Relaxed structures from a DFT study of interstitial Au in GaAlAs2 (P-4m2)

They can include metastable forms and reference structures, such as a clean host or a free molecule. Learned potentials proposed many of the starting structures, and made any amorphous part.

A periodic cell (Al12As24AuGa12, charge +3), relaxed in r2SCAN:
49
Lattice="-4.0142 -8.0284 -5.6691 4.0142 -8.0284 5.6691 -8.0284 4.0142 5.6691" pbc="T T T"
Al -5.993 -5.842 -2.855
As -1.966 -12.027 -1.46
As -1.96 -4.004 -1.46
As -1.964 -8.014 -1.445
As -6.059 -3.946 -1.371
As -5.993 -8.015 -1.264
Ga -3.973 -11.915 -0.153
Ga -3.967 -4.119 -0.154
Ga -3.867 -8.022 0.026
Ga -8.067 -3.997 0.025
Ga -0.043 0.02 0.031
Ga -8.049 -8.017 0.06
As 0.001 -14.009 1.424
As -4.032 -10.036 1.439
As -0.018 -10.028 1.41
As -8.021 -5.989 1.439
As -4.014 -5.999 1.427
As 0.002 -6.019 1.409
As -4.098 -2.208 1.416
As -8.039 -1.987 1.429
As 0.014 -2.018 1.415
Au -3.214 0.027 2.197
Al -2.007 -10.031 2.797
Al 1.976 -10.022 2.803
Al -10.025 -6.008 2.811
Al -6.023 -6.007 2.833
Al -1.994 -5.994 2.79
Al -1.976 -2.149 2.799
Al -10.034 -1.994 2.808
Al -6.041 -10.028 2.851
Al -6.071 -2.025 2.861
As -6.021 -8.01 4.244
As -2.098 -8.009 4.22
As 2.004 -8.019 4.229
As -5.992 0.017 4.247
As -6.061 -12.003 4.304
As -6.019 -4.024 4.27
As -2.04 -4.045 4.288
Ga -0.06 -8.018 5.466
Ga -8.015 -8.009 5.649
Ga -4.057 -8.008 5.683
Ga -8.015 -4.011 5.66
Ga -4.041 -4.002 5.693
Ga -8.006 -0.004 5.654
As -4.043 -6.008 7.105
As -0.101 -5.774 7.109
As -4.018 -2.013 7.118
Al -2.08 -5.962 8.546
Al -6.034 -1.995 8.477

A periodic cell (Al12As24AuGa12, charge +2, atomic moments summing to 0.6 μB), relaxed in r2SCAN:
49
Lattice="-4.0142 -8.0284 -5.6691 4.0142 -8.0284 5.6691 -8.0284 4.0142 5.6691" pbc="T T T"
Al -2.037 -10.1 -2.869
Al -2.097 -5.995 -2.91
Al -6.016 -6.049 -2.848
As -2.009 -12.079 -1.429
As -2.172 -8.145 -1.386
As -6.032 -8.044 -1.421
As -6.006 -4.054 -1.438
As -2.016 -4.056 -1.435
Ga -8.019 -4.017 -0.06
Ga -3.98 -12.066 0.012
Ga -8.014 -8.003 0.012
Ga -4.014 -4.037 -0.026
Ga -4.131 -8.015 0.108
Ga -0.026 -8.129 0.17
As -8.023 -1.931 1.251
As -0.041 -14.12 1.362
As -4.009 -10.068 1.441
As -0.001 -6.054 1.449
As -8.022 -5.987 1.434
As -4.001 -6.009 1.449
As -0.01 -2.079 1.395
As -3.949 -2.041 1.392
As -0.009 -10.164 1.469
Al 2.008 -10.058 2.85
Al 2.007 -6.056 2.847
Al -6.001 -6.04 2.833
Al -1.977 -2.029 2.845
Al -5.916 -1.921 2.765
Al -5.992 -10.055 2.863
Al -2.024 -10.059 2.856
Al -1.997 -6.026 2.854
Au -7.97 -3.234 3.426
As -6.024 -12.072 4.244
As 2.008 -8.062 4.245
As -6.019 -8.043 4.253
As -1.982 -8.041 4.252
As -1.961 -4.025 4.268
As -6.002 -0.01 4.275
As -5.845 -4.152 4.387
Ga -8.036 -8.085 5.634
Ga -4 -7.832 5.592
Ga -8.039 -0.064 5.643
Ga -8.026 3.932 5.644
Ga 0.022 -8.034 5.668
Ga -3.841 -3.932 5.806
As -3.993 -5.985 7.149
As 0.009 -6.048 7.096
As -3.991 -1.941 7.157
Al -1.969 -6.043 8.519

A periodic cell (Al12As24AuGa12, charge +2, atomic moments summing to 0.6 μB), relaxed in r2SCAN:
49
Lattice="-4.0142 -8.0284 -5.6691 4.0142 -8.0284 5.6691 -8.0284 4.0142 5.6691" pbc="T T T"
Al -6.015 -6.06 -2.843
As -2.087 -7.935 -1.609
As -6.062 -8.081 -1.45
As -1.987 -12.018 -1.397
As -1.976 -3.961 -1.366
As -6.044 -4.139 -1.329
Ga -4.108 -7.981 -0.028
Ga -12.006 -4.032 0.011
Ga -4.002 -4.017 0.018
Ga -8.054 -4.036 0.053
Au -1.705 -9.145 0.599
As 0.017 -14.098 1.445
As -4.062 -10.112 1.441
As -8.017 -6.058 1.435
As -4.01 -6.036 1.434
As -7.995 -2.006 1.431
As -3.989 -2.015 1.414
As 0.008 -2.007 1.433
As 0.034 -5.956 1.458
As 0.078 -10.393 1.731
Al -2.003 -6.076 2.831
Al -10.023 -6.035 2.8
Al -6.023 -6.048 2.83
Al -1.997 -2.063 2.823
Al -5.978 -1.98 2.815
Al -10 -1.819 2.776
Al -6.053 -10.016 2.896
Al -2.058 -10.144 3.011
As -1.991 -4.064 4.234
As -5.92 -4.017 4.2
As -6.008 -0.001 4.249
As -6.002 -12.05 4.263
As -1.993 -8.057 4.276
As -5.989 -8.019 4.283
As 2.038 -7.959 4.287
Ga -7.917 -3.67 5.444
Ga -7.997 -8.109 5.668
Ga -3.981 -8.024 5.694
Ga 0.021 -8.044 5.672
Ga -0.002 -4.075 5.656
Ga -3.957 -4.008 5.691
Ga -7.985 0.039 5.679
Ga -4.019 -0.012 5.664
As 0.014 -6.055 7.097
As -3.969 -6.012 7.101
As -3.99 -2.005 7.095
Al -1.973 -6.02 8.513
Al -5.974 -1.97 8.513
Al -5.881 -5.941 8.597

A periodic cell (Al12As24AuGa12, charge +1), relaxed in r2SCAN:
49
Lattice="-4.0142 -8.0284 -5.6691 4.0142 -8.0284 5.6691 -8.0284 4.0142 5.6691" pbc="T T T"
Al -6.047 -6.005 -2.817
Al -1.997 -5.997 -2.807
As -1.8 -12.056 -1.37
As -6.063 -8.026 -1.447
As -2.006 -7.996 -1.407
As -6.047 -3.999 -1.441
As -2.032 -3.997 -1.417
Ga -4.048 -8.059 -0.031
Ga -8.044 -8.003 -0.01
Ga -0.023 -7.959 0.029
Ga -8.028 -3.96 -0.003
Ga -4.046 -4.048 -0.026
Ga -4.039 -12.093 0.189
As -4.1 -2.02 1.344
As 0.016 -1.914 1.287
As -4.051 -6.051 1.382
As -7.974 -5.982 1.373
As -8.046 -1.977 1.429
As -0.002 -13.97 1.481
As -4.041 -10.016 1.462
As 0.002 -9.928 1.493
As -0.016 -5.943 1.451
Al -6.014 -6 2.847
Al -2.071 -6.036 2.802
Al -9.91 -5.947 2.802
Al -6.044 -1.989 2.834
Al -2.167 -1.961 2.771
Al -6.041 -9.997 2.873
Al -2.026 -10.015 2.857
Al 2.006 -10.003 2.891
Al 2.006 -5.988 2.855
Au -0.032 -3.102 3.547
As -2.041 -8.008 4.237
As -2.264 -4.069 4.246
As -6.027 0.012 4.238
As -6.028 -12.007 4.256
As -6.006 -7.988 4.275
As 1.995 -7.986 4.265
As -6.067 -3.986 4.254
Ga -8.036 -11.852 5.644
Ga -0.039 -8.036 5.628
Ga -8.04 0.03 5.634
Ga -4.009 -7.994 5.693
Ga -7.897 -7.916 5.822
Ga -4.163 -3.963 5.797
As -0.034 -6.092 7.126
As -4.042 -6.002 7.13
As -4.027 -1.949 7.123
Al -2.045 -5.998 8.536

A periodic cell (Al12As24AuGa12, charge +1), relaxed in r2SCAN:
49
Lattice="-4.0142 -8.0284 -5.6691 4.0142 -8.0284 5.6691 -8.0284 4.0142 5.6691" pbc="T T T"
Al -6.02 -5.993 -2.875
Al -2.061 -9.986 -2.759
As -1.911 -3.999 -1.47
As -1.996 -12.025 -1.411
As -6.004 -7.952 -1.396
As -1.984 -7.983 -1.399
Ga -8.155 -3.927 -0.083
Ga -3.981 -12.03 0.028
Ga -0.014 -12.035 0.03
Ga -3.986 -8.045 0.014
Ga -3.806 -3.881 -0.017
Au -5.912 -5.064 0.57
As 0.008 -14.047 1.42
As -3.997 -10.028 1.427
As 0.031 -10.002 1.412
As 0.047 -5.994 1.427
As -8.025 -1.996 1.408
As 0.013 -1.985 1.42
As -3.971 -1.948 1.449
As -8.115 -6.098 1.456
As -3.885 -6.158 1.584
Al -6.013 -10.053 2.818
Al -1.975 -9.834 2.778
Al -6.013 -2.056 2.816
Al -10.03 -2.006 2.818
Al -1.867 -5.904 2.934
Al -1.968 -1.931 2.859
Al -6.028 -6.11 2.964
As -2.053 -11.913 4.025
As -6.093 -12.08 4.189
As 2.01 -8.006 4.244
As -6.004 -0.039 4.216
As -6.034 -8.109 4.298
As -1.986 -7.938 4.278
As -6.003 -4.036 4.255
As -1.974 -3.912 4.292
Ga -4.012 -8.011 5.672
Ga 0.026 -8.002 5.674
Ga 3.998 -8.016 5.671
Ga -7.996 -3.986 5.677
Ga -3.999 -4.016 5.677
Ga -7.968 0.014 5.682
Ga -4.023 -0.045 5.657
As -4.007 -6.019 7.08
As 0.002 -6.017 7.082
As -4.002 -2.021 7.088
Al -2.001 -6.067 8.479
Al -6 -5.978 8.495
Al -5.987 -1.983 8.513

A periodic cell (Al12As24AuGa12, atomic moments summing to 0.5 μB), relaxed in r2SCAN:
49
Lattice="-4.0142 -8.0284 -5.6691 4.0142 -8.0284 5.6691 -8.0284 4.0142 5.6691" pbc="T T T"
Al -6.036 -6.037 -2.804
Al -2.002 -6.125 -2.744
As -2.096 -12.107 -1.506
As -2.023 -8.122 -1.393
As -6.026 -8.043 -1.403
As -5.988 -4.026 -1.416
As -2.006 -4.081 -1.33
Ga -0.144 -12.022 -0.097
Ga -4.031 -8.052 0.026
Ga -8.025 -8.023 0.022
Ga -0.007 -8.019 -0.009
Ga -7.999 -4.029 -0.007
Ga -4.003 -4.025 0.06
As -0.071 -14.154 1.413
As -4.02 -10.071 1.416
As -0.061 -10.012 1.387
As -8.023 -6.018 1.421
As -4.014 -6.045 1.437
As 0.01 -6.037 1.405
As -3.99 -2.001 1.441
As 0.009 -2.011 1.414
As -7.932 -2.077 1.455
Al -6.016 -10.052 2.817
Al -2.019 -10.063 2.829
Al -10.037 -6.055 2.808
Al -6.017 -5.982 2.821
Al -1.989 -6.018 2.813
Al -1.98 -2.004 2.837
Al -5.96 -1.994 2.886
As -5.995 -8.012 4.148
As 2.018 -8.132 4.189
As -1.917 -8.04 4.193
As -2.001 -4.019 4.225
As -5.998 -12.03 4.254
As -6.011 -4.009 4.264
As -6.008 0.021 4.262
Ga -3.848 -7.978 5.639
Ga -8.034 3.961 5.625
Ga 0.055 -8.055 5.661
Ga -3.985 -3.98 5.664
Ga -0.02 -4.046 5.673
Ga -8.003 -0.006 5.698
Au -6.037 -8.328 6.887
As 0.016 -6.05 7.083
As -3.935 -5.951 7.086
As -4.014 -2.002 7.092
Al -6.017 -6.168 8.438
Al -1.966 -6.005 8.521
Al -6.026 -2.1 8.481

A periodic cell (Al12As24AuGa12, atomic moments summing to 0.5 μB), relaxed in r2SCAN:
49
Lattice="-4.0142 -8.0284 -5.6691 4.0142 -8.0284 5.6691 -8.0284 4.0142 5.6691" pbc="T T T"
Al -6.016 -6.036 -2.869
Al -2.031 -10.054 -2.812
As -5.989 -3.989 -1.56
As -1.903 -4.035 -1.498
As -2.019 -12.063 -1.415
As -5.996 -8.008 -1.421
As -1.978 -8.045 -1.426
Ga -8.17 -3.99 -0.086
Ga -0.025 -12.072 0.014
Ga -4.014 -12.042 0.015
Ga -3.985 -8.048 -0.013
Ga 0.01 -8.044 0.049
Ga -3.809 -3.932 -0.047
Au -5.981 -4.472 1.078
As -0.006 -14.094 1.4
As -0.001 -10.063 1.424
As -4.013 -10.037 1.412
As -8.115 -6.143 1.4
As 0.021 -6.02 1.429
As -8.089 -1.996 1.375
As 0.013 -2.042 1.398
As -3.933 -1.933 1.405
As -3.905 -6.11 1.459
Al -6.018 -2.222 2.714
Al -6.025 -10.086 2.801
Al -2.006 -9.982 2.804
Al -10.05 -2.046 2.812
Al -1.966 -1.983 2.842
Al -6.033 -6.131 2.928
Al -1.939 -5.997 2.888
As -6.097 -12.128 4.151
As 2.016 -8.041 4.215
As -6.009 -0.148 4.155
As -6.044 -8.134 4.267
As -1.999 -8.018 4.255
As -6.027 -4.097 4.323
As -1.999 -3.984 4.256
Ga 0.028 -7.995 5.648
Ga -4.031 -0.07 5.607
Ga -7.958 -0.036 5.642
Ga -4.027 -8.031 5.651
Ga -3.998 -4.027 5.686
Ga -8.038 3.976 5.653
As -4.005 -6.046 7.061
As -0.002 -6.022 7.079
As -4.009 -2.023 7.076
Al -2.011 -6.139 8.472
Al -6.004 -6.021 8.467
Al -5.999 -2.012 8.496

A periodic cell (Al12As24AuGa12, charge -1), relaxed in r2SCAN:
49
Lattice="-4.0142 -8.0284 -5.6691 4.0142 -8.0284 5.6691 -8.0284 4.0142 5.6691" pbc="T T T"
Al -2.014 -10.015 -2.84
Al -6.035 -5.996 -2.831
Al -2.019 -6.013 -2.816
As -2.011 -11.986 -1.379
As -6.062 -8 -1.435
As -2.037 -8.024 -1.419
As -6.047 -3.987 -1.435
As -2.024 -3.998 -1.42
Ga -4.047 -8.008 -0.031
Ga -0.022 -8.006 0.004
Ga -8.061 -7.947 -0.003
Ga -8.046 -3.963 0.005
Ga -4.036 -4.003 -0.027
Ga -0.013 -4.012 0.014
Ga -3.974 -11.969 0.051
As -0.006 -14.032 1.43
As -0.001 -10.017 1.42
As -8.063 -5.96 1.383
As -4.051 -6.005 1.359
As -0.061 -6.011 1.447
As -4.024 -2.01 1.428
As 0.001 -1.978 1.401
As -4.03 -9.972 1.457
As -8.036 -2.009 1.452
Al -2.001 -10.016 2.831
Al -6.074 -6.01 2.8
Al -6.029 -2.021 2.849
Al -2.002 -1.957 2.815
Al -6.036 -9.986 2.867
Al 1.986 -10.014 2.856
Al -2.093 -6.003 2.878
Al 1.922 -5.962 2.896
As -6.018 -12.01 4.234
As -6.105 -3.998 4.226
As -1.862 -3.914 4.208
As -5.996 -8.016 4.29
As -1.974 -8.048 4.267
As 2.007 -8.001 4.254
As -6.034 -0.009 4.252
Ga -4.059 -5.496 4.587
Ga -8.012 -12.012 5.66
Ga -3.992 -8.053 5.711
Ga -8.007 -8.013 5.671
Ga 0.013 -8.023 5.692
Au -3.497 -3.682 6.203
As -0.008 -5.994 7.094
As -4.015 -6.076 7.202
As -4.069 -1.635 7.344
Al -1.996 -6.023 8.539

A periodic cell (Al24As48AuGa24, charge -1), relaxed in r2SCAN:
97
Lattice="8.0284 0 -11.3381 4.0142 12.0426 -5.6691 8.0284 4.0142 11.3381" pbc="T T T"
Al 10.082 10.108 -14.178
Au 12.002 12.051 -14.176
As 10.051 8.069 -12.791
As 9.803 12.039 -12.587
As 14.218 12.044 -12.606
Ga 12.034 8.033 -11.347
Ga 12.013 12.049 -11.342
As 8.02 2.217 -10.1
As 12.027 6.027 -9.921
As 8.037 6.075 -9.949
As 7.991 10.003 -9.866
As 12.029 10.036 -9.912
As 16.061 14.088 -9.882
Al 6.084 1.93 -8.512
Al 9.948 1.948 -8.515
Al 10.018 6.011 -8.51
Al 10.023 10.027 -8.496
Al 14.036 10.035 -8.5
As 6.022 3.977 -7.121
As 9.992 3.988 -7.116
As 6.039 7.986 -7.141
As 10.014 8.019 -7.085
As 14.036 8.028 -7.092
As 6.014 12.047 -7.094
As 10.012 12.047 -7.102
As 14.037 12.052 -7.095
Ga 8.004 4.021 -5.681
Ga 11.992 4.011 -5.69
Ga 8.004 8.042 -5.664
Ga 12.024 8.027 -5.673
Ga 8.013 12.052 -5.669
Ga 12.018 12.055 -5.69
Ga 16.049 12.062 -5.676
As 4.004 9.85 -4.409
As 4.018 5.971 -4.267
As 8.007 6.029 -4.252
As 12.011 6.019 -4.255
As 12.007 10.058 -4.27
As 16.046 10.053 -4.26
As 3.967 2.029 -4.192
As 8.009 2.024 -4.247
As 7.989 10.054 -4.236
As 12.025 14.054 -4.248
As 16.07 14.069 -4.241
Al 14.016 10.066 -2.88
Al 6.001 2.013 -2.833
Al 10.017 2.013 -2.838
Al 6.003 6.029 -2.835
Al 10.011 6.022 -2.839
Al 14.018 6.028 -2.846
Al 10.012 10.041 -2.839
Al 5.95 10.094 -2.84
Al 14.042 14.062 -2.847
As 2.032 4.069 -1.479
As 13.992 8.073 -1.487
As 5.999 4.022 -1.419
As 10.018 4.019 -1.422
As 14.033 4.031 -1.419
As 10.02 8.03 -1.427
As 5.995 8.053 -1.444
As 10.084 12.047 -1.419
As 14.067 12.056 -1.44
Ga 16.049 8.201 -0.162
Ga 3.992 4.008 0.006
Ga 8.008 4.015 -0.004
Ga 12.026 4.021 -0.002
Ga 16.046 4.019 -0.002
Ga 8.001 8.021 -0.023
Ga 12.032 8.021 -0.004
Ga 12.08 12.044 -0.005
Ga 16.074 12.077 -0.03
Ga 8.18 12.03 0.122
As 3.969 2.004 1.437
As 8.015 6.026 1.415
As 12.061 6.017 1.433
As 12.043 10.033 1.414
As 12.031 14.052 1.423
As 8.035 9.985 1.459
Al 5.997 2.003 2.827
Al 6.006 6.023 2.826
Al 10.029 6.013 2.822
Al 10.035 9.989 2.832
Al 14.071 9.998 2.794
Al 10.033 14.068 2.845
Al 14.022 14.033 2.854
As 5.972 4.015 4.238
As 9.95 4.019 4.246
As 9.989 12.018 4.19
As 10.033 8.001 4.256
Ga 12.035 11.874 5.532
Ga 7.963 4.016 5.666
Ga 8.014 8.036 5.664
Ga 12.047 7.976 5.655
Ga 11.841 4.005 5.808
As 8 6.03 7.09
Al 9.995 6.041 8.522
Al 10.048 10.075 8.461

A periodic cell (Al24As48AuGa24, charge +1), relaxed in r2SCAN:
97
Lattice="8.0284 0 -11.3381 4.0142 12.0426 -5.6691 8.0284 4.0142 11.3381" pbc="T T T"
As 10.124 8.011 -12.819
As 10.038 12.036 -12.76
As 14.036 12.066 -12.758
Ga 8.204 8.142 -11.393
Ga 8.055 3.966 -11.345
Ga 12.085 8.043 -11.325
Ga 12.037 12.055 -11.335
As 8.04 1.979 -9.92
As 12.066 6.032 -9.918
As 12.044 10.05 -9.915
As 8.057 10.077 -9.91
As 16.051 14.062 -9.914
As 8.148 5.908 -9.835
Al 10.043 2.025 -8.505
Al 14.042 10.043 -8.498
Al 10.058 10.072 -8.487
Al 6.021 5.92 -8.364
Al 10.136 6.068 -8.417
As 10.049 4.022 -7.073
As 6.02 8.007 -7.076
As 14.05 8.037 -7.091
As 10.039 8.076 -7.064
As 6.025 12.013 -7.108
As 14.048 12.047 -7.085
As 10.041 12.075 -7.08
As 6.023 3.92 -7.033
Ga 4.033 0.039 -5.665
Ga 12.057 4.026 -5.658
Ga 8.023 8.037 -5.655
Ga 12.054 8.042 -5.663
Ga 4.023 12.028 -5.681
Ga 8.024 12.045 -5.676
Ga 12.048 12.063 -5.664
Ga 16.04 12.062 -5.657
Ga 4 4.011 -5.648
Ga 8.048 4.011 -5.645
Ga 4.019 8.033 -5.649
As 12.047 10.047 -4.257
As 16.062 10.04 -4.265
As 12.034 14.087 -4.264
As 16.065 14.075 -4.255
As 4.017 2.016 -4.226
As 8.041 2.006 -4.234
As 4.022 6.022 -4.245
As 8.028 6.027 -4.249
As 12.047 6.037 -4.244
As 4.024 10.04 -4.246
As 8.018 10.045 -4.247
Al 10.036 10.012 -2.862
Al 14.056 10.042 -2.874
Al 18.071 14.067 -2.85
Al 14.049 14.232 -2.89
Al 6.032 2.03 -2.829
Al 10.039 2.013 -2.821
Al 6.027 6.037 -2.833
Al 10.035 6.028 -2.844
Al 14.049 6.053 -2.828
Al 6.022 10.056 -2.825
As 14.047 12.155 -1.629
As 9.948 12.04 -1.484
As 2.018 3.994 -1.43
As 6.018 4.037 -1.423
As 10.037 4.029 -1.43
As 14.056 4.045 -1.424
As 6.042 8.046 -1.422
As 10.035 8.028 -1.429
As 14.057 8.067 -1.407
Ga 11.893 12.168 -0.089
Ga 4.017 4.022 -0.001
Ga 8.025 4.042 -0.019
Ga 12.046 4.019 -0.022
Ga 8.041 8.039 0.004
Ga 12.03 7.994 -0.011
Ga 7.993 12.055 0.015
Au 14.063 11.073 0.672
As 4.009 2.015 1.409
As 8.041 6.036 1.418
As 12.043 6.006 1.414
As 8.016 10.048 1.425
As 12.025 14.089 1.417
As 11.93 9.942 1.49
Al 6.014 2.04 2.812
Al 6.041 6.037 2.832
Al 14.054 5.992 2.813
Al 10.042 6.064 2.827
Al 14.052 14.013 2.816
Al 10.021 14.088 2.835
Al 9.949 10.105 2.919
As 6.022 4.031 4.242
As 10.037 4.093 4.281
As 10.036 8.057 4.251
As 10.033 12.11 4.283
Ga 8.011 4.059 5.673
Ga 8.027 8.035 5.662
As 8.024 6.049 7.1
Al 10.035 6.001 8.502
Al 10.035 9.995 8.48

A periodic cell (Al24As48AuGa24, charge -1), relaxed in r2SCAN:
97
Lattice="8.0284 0 -11.3381 4.0142 12.0426 -5.6691 8.0284 4.0142 11.3381" pbc="T T T"
Al 10.045 10.066 -14.172
As 10.2 8.081 -12.799
As 14.037 12.042 -12.748
As 10.019 12.057 -12.74
Ga 8.015 0.013 -11.304
Ga 8.026 3.943 -11.322
Ga 12.122 8.051 -11.321
Ga 12.031 12.044 -11.33
Au 8.578 8.339 -10.816
As 8.013 1.974 -9.86
As 12.051 6.021 -9.928
As 12.047 10.053 -9.89
As 16.05 14.05 -9.899
As 8.026 5.934 -9.83
As 8.004 10.38 -9.672
Al 6.006 2.019 -8.47
Al 10.037 2.009 -8.482
Al 10.052 6.011 -8.501
Al 10.049 10.097 -8.451
Al 14.048 10.053 -8.488
Al 5.974 10.071 -8.438
As 6.001 4.032 -7.074
As 10.05 4.014 -7.071
As 6.008 8.029 -7.085
As 10.02 8.033 -7.11
As 14.03 8.024 -7.105
As 14.044 12.064 -7.081
As 5.984 12.074 -7.046
As 10.072 12.095 -7.037
Ga 8.022 4.023 -5.672
Ga 12.051 4.007 -5.655
Ga 8.023 8.039 -5.677
Ga 12.014 8.018 -5.691
Ga 16.066 12.041 -5.697
Ga 8.026 12.059 -5.666
Ga 4.011 0.093 -5.646
Ga 4.008 4.07 -5.649
Ga 4.012 8.032 -5.646
Ga 12.056 12.08 -5.625
As 12.035 6.021 -4.251
As 12.011 10.017 -4.282
As 16.03 10.02 -4.326
As 8.019 2.017 -4.248
As 4.013 2.085 -4.235
As 3.976 6.043 -4.22
As 8.022 6.032 -4.25
As 4.014 10.049 -4.249
As 8.019 10.045 -4.248
As 16.063 14.037 -4.245
As 12.054 14.092 -4.225
Al 14.011 10.036 -2.88
Al 2.011 2.002 -2.831
Al 6.019 2.03 -2.822
Al 10.021 2.018 -2.831
Al 6.008 6.043 -2.842
Al 10.031 6.026 -2.835
Al 14.038 6.003 -2.838
Al 6.018 10.04 -2.832
Al 10.028 10.044 -2.841
Al 17.985 10.026 -2.805
Al 10.043 14.051 -2.816
Al 14.059 14.053 -2.822
As 13.951 12.057 -1.467
As 2.027 3.977 -1.404
As 6.025 4.043 -1.422
As 10.038 4.024 -1.416
As 14.049 4.006 -1.413
As 6.083 8.039 -1.412
As 10.054 8.037 -1.426
As 14.032 8.002 -1.435
As 10.008 12.04 -1.41
Ga 15.996 10.559 -1.088
Ga 4.026 4 0.005
Ga 8.024 4.031 -0.002
Ga 12.045 4.009 0.01
Ga 8.068 8.037 0.012
Ga 12.05 8.008 0.001
Ga 8.009 12.047 0.01
Ga 12.023 12.037 -0.004
As 4.018 2.009 1.446
As 8.03 6.029 1.43
As 12.041 6.013 1.435
As 8.027 10.044 1.435
As 12.035 10.027 1.413
As 12.043 14.048 1.424
Al 6.014 6.017 2.832
Al 10.037 6.015 2.843
Al 10.04 10.041 2.835
Al 14.03 10.037 2.84
Al 10.042 14.053 2.833
As 10.05 8.03 4.234
As 10.054 12.052 4.242
As 6.03 4.018 4.26
As 10.045 4.02 4.263
Ga 8.025 8.02 5.621
Ga 8.039 4.021 5.684
As 8.026 6.035 7.093

A periodic cell (Al24As48AuGa24, atomic moments summing to 0.6 μB), relaxed in r2SCAN:
97
Lattice="8.0284 0 -11.3381 4.0142 12.0426 -5.6691 8.0284 4.0142 11.3381" pbc="T T T"
Al 10.042 10.074 -14.171
Au 12.051 12.04 -14.081
As 10.047 8.053 -12.772
As 9.843 12.047 -12.621
As 14.24 12.046 -12.61
Ga 12.037 8.03 -11.336
Ga 8.047 8.062 -11.348
Ga 12.041 12.047 -11.297
As 8.024 2.151 -10.029
As 12.038 6.023 -9.913
As 8.035 6.066 -9.928
As 8.001 10.017 -9.868
As 12.04 10.027 -9.903
As 16.075 14.087 -9.866
Al 6.032 1.975 -8.502
Al 10.011 1.982 -8.488
Al 10.031 6.022 -8.502
Al 10.031 10.034 -8.491
Al 14.047 10.039 -8.489
As 6.023 3.994 -7.1
As 10.011 4.01 -7.094
As 6.038 7.992 -7.115
As 10.021 8.026 -7.08
As 14.041 8.031 -7.083
As 6.024 12.048 -7.092
As 10.026 12.045 -7.09
As 14.04 12.05 -7.083
Ga 4.023 3.976 -5.671
Ga 8.013 4.019 -5.667
Ga 12.015 4.016 -5.672
Ga 8.016 8.037 -5.654
Ga 12.029 8.028 -5.665
Ga 16.047 12.05 -5.661
Ga 8.023 12.05 -5.665
Ga 12.027 12.055 -5.67
As 4.006 9.905 -4.364
As 4.017 5.98 -4.258
As 12.018 10.047 -4.258
As 3.983 2.024 -4.194
As 8.018 2.024 -4.231
As 8.02 6.024 -4.244
As 12.022 6.02 -4.248
As 16.05 10.042 -4.248
As 8.012 10.05 -4.239
As 12.034 14.055 -4.239
As 16.056 14.062 -4.244
Al 14.027 10.059 -2.858
Al 6.012 2.014 -2.817
Al 10.029 2.012 -2.822
Al 6.014 6.031 -2.833
Al 10.023 6.025 -2.828
Al 14.03 6.029 -2.842
Al 10.023 10.039 -2.827
Al 6 10.07 -2.825
Al 14.046 14.056 -2.834
As 14.008 8.056 -1.462
As 6.009 4.026 -1.414
As 10.021 4.02 -1.414
As 14.035 4.035 -1.414
As 2.02 4.056 -1.442
As 6.003 8.044 -1.427
As 10.027 8.031 -1.415
As 10.089 12.046 -1.411
As 14.073 12.051 -1.425
Ga 16.041 8.174 -0.109
Ga 4.005 4.011 0.014
Ga 8.015 4.018 0.006
Ga 12.027 4.022 0.004
Ga 8.01 8.02 -0.01
Ga 12.035 8.029 0.005
Ga 12.084 12.046 0.008
Ga 8.209 12.041 0.149
As 3.993 2.003 1.435
As 8.022 6.024 1.426
As 12.04 6.021 1.43
As 12.041 10.034 1.424
As 12.037 14.052 1.432
As 8.042 9.99 1.46
Al 6.009 2.01 2.841
Al 6.014 6.027 2.839
Al 10.029 6.023 2.84
Al 10.043 10.003 2.848
Al 14.059 10.008 2.813
Al 14.027 14.038 2.861
Al 10.049 14.067 2.864
As 5.988 4.018 4.249
As 10.002 12.024 4.222
As 9.967 4.016 4.253
As 10.039 8.013 4.269
Ga 12.037 11.9 5.566
Ga 7.979 4.017 5.681
Ga 8.019 8.032 5.674
Ga 11.854 4.013 5.803
As 8.013 6.026 7.098
Al 10.005 6.043 8.529
Al 10.041 10.064 8.483
Ga 8.025 4.024 11.314
